Relaxed structures from a DFT study of the gas-phase protolysis Pt(CH3)3Cp + HCl → Pt(CH3)2CpCl + CH4

They can include metastable forms and fragments. Learned potentials proposed many of the starting structures.

A free molecule (7 C, 1 Cl, 11 H and 1 Pt atoms, singlet), relaxed in ωB97X-D3(BJ):
20
pbc="F F F"
Pt -0.199 0.022 -0.418
C 0.59 1.811 -1.03
H -0.118 2.601 -0.742
H 0.706 1.821 -2.12
H 1.563 1.982 -0.546
C 1.336 -0.768 -1.521
H 1.325 -0.354 -2.536
H 1.178 -1.855 -1.58
H 2.3 -0.553 -1.037
C -0.7 0.703 1.714
H -0.662 1.759 1.979
C -1.83 -0.001 1.27
H -2.831 0.406 1.132
C -1.436 -1.373 1.009
H -2.092 -2.161 0.641
C -0.067 -1.499 1.296
H 0.534 -2.401 1.187
C 0.439 -0.189 1.65
H 1.449 0.038 1.988
Cl -1.486 0.01 -2.338

An intermediate (8 C, 1 Cl, 15 H and 1 Pt atoms, singlet), relaxed in ωB97X-D3(BJ):
25
pbc="F F F"
Pt 0.011 0.009 -0.106
C 0.943 1.573 1.534
H 1.951 1.799 1.171
H 0.904 1.643 2.632
H 0.198 2.261 1.12
C 0.802 1.341 -1.456
H 1.816 1.647 -1.168
H 0.841 0.887 -2.456
H 0.152 2.229 -1.482
C 1.818 -0.944 -0.337
H 1.853 -1.659 0.496
H 2.644 -0.226 -0.251
H 1.859 -1.437 -1.319
C -1.236 -1.927 -0.11
H -0.724 -2.874 0.06
C -1.836 -1.147 0.872
H -1.836 -1.379 1.937
C -2.335 0.081 0.257
H -2.859 0.88 0.783
C -2.034 0.05 -1.104
H -2.261 0.819 -1.842
C -1.217 -1.143 -1.342
H -0.885 -1.494 -2.319
Cl 0.654 -1.409 2.846
H 0.777 0.42 1.583
